Relaxed structures from a DFT study of acetic acid adsorbed on θ-TaN(0001), with a full layer of NH in the places of the next N

They can include metastable forms and reference structures, such as a clean host or a free molecule. Learned potentials proposed many of the starting structures, and made any amorphous part.

A slab (H12N48Ta48), relaxed in vdW-DF2 with the first 36 atoms held:
108
Lattice="10.427 0 0 -5.2135 9.03 0 0 0 32.8736" pbc="T T F"
Ta 0 0 5.137
Ta 5.214 0 5.137
Ta 2.606 1.505 5.137
Ta 7.82 1.505 5.137
Ta 0 3.01 5.137
Ta 5.214 3.01 5.137
Ta -2.606 4.515 5.137
Ta 2.606 4.515 5.137
Ta 0 6.02 5.137
Ta 5.213 6.02 5.137
Ta -2.606 7.525 5.137
Ta 2.606 7.525 5.137
N 3.475 0 6.616
N 8.689 0 6.616
N 0.869 1.505 6.616
N 6.083 1.505 6.616
N -1.738 3.01 6.616
N 3.475 3.01 6.616
N 0.869 4.515 6.616
N 6.083 4.515 6.616
N -1.738 6.02 6.616
N 3.475 6.02 6.616
N -4.345 7.525 6.616
N 0.869 7.525 6.616
Ta 0 0 8.095
Ta 5.214 0 8.095
Ta 2.606 1.505 8.095
Ta 7.82 1.505 8.095
Ta 0 3.01 8.095
Ta 5.214 3.01 8.095
Ta -2.606 4.515 8.095
Ta 2.606 4.515 8.095
Ta 0 6.02 8.095
Ta 5.213 6.02 8.095
Ta -2.606 7.525 8.095
Ta 2.606 7.525 8.095
N 3.475 0 9.566
N 8.689 0 9.566
N 0.868 1.505 9.566
N 6.082 1.505 9.566
N -1.738 3.01 9.566
N 3.475 3.01 9.566
N 0.869 4.515 9.566
N 6.082 4.515 9.566
N -1.738 6.02 9.566
N 3.475 6.02 9.566
N -4.345 7.525 9.566
N 0.869 7.525 9.566
Ta 0 -0.001 11.065
Ta 5.213 -0.001 11.065
Ta 2.606 1.504 11.065
Ta 7.82 1.504 11.065
Ta 0 3.009 11.065
Ta 5.213 3.01 11.065
Ta -2.607 4.514 11.065
Ta 2.606 4.514 11.065
Ta 0 6.019 11.065
Ta 5.213 6.019 11.065
Ta -2.607 7.524 11.065
Ta 2.606 7.524 11.065
N 3.475 0 12.507
N 8.689 0 12.507
N 0.869 1.505 12.507
N 6.082 1.505 12.507
N -1.738 3.01 12.507
N 3.476 3.01 12.507
N 0.869 4.515 12.507
N 6.082 4.515 12.507
N -1.738 6.02 12.507
N 3.476 6.02 12.507
N -4.345 7.525 12.507
N 0.869 7.525 12.507
Ta 0 -0.001 14.011
Ta 5.213 -0.001 14.011
Ta 2.606 1.504 14.011
Ta 7.82 1.504 14.011
Ta 0 3.009 14.011
Ta 5.213 3.01 14.011
Ta -2.607 4.514 14.011
Ta 2.606 4.514 14.011
Ta 0 6.019 14.011
Ta 5.213 6.019 14.011
Ta -2.607 7.524 14.011
Ta 2.606 7.524 14.011
N 3.476 0.001 15.261
N 8.69 0.001 15.261
N 0.87 1.506 15.261
N 6.083 1.506 15.261
N -1.737 3.011 15.261
N 3.476 3.011 15.261
N 0.869 4.516 15.261
N 6.083 4.516 15.261
N -1.737 6.021 15.261
N 3.476 6.021 15.261
N -4.344 7.526 15.261
N 0.87 7.526 15.261
H 3.478 0.004 16.278
H 8.691 0.004 16.278
H 0.871 1.51 16.278
H 6.085 1.509 16.278
H -1.735 3.014 16.278
H 3.478 3.014 16.278
H 0.871 4.519 16.278
H 6.085 4.519 16.278
H -1.735 6.024 16.278
H 3.478 6.024 16.278
H -4.342 7.529 16.278
H 0.872 7.529 16.278
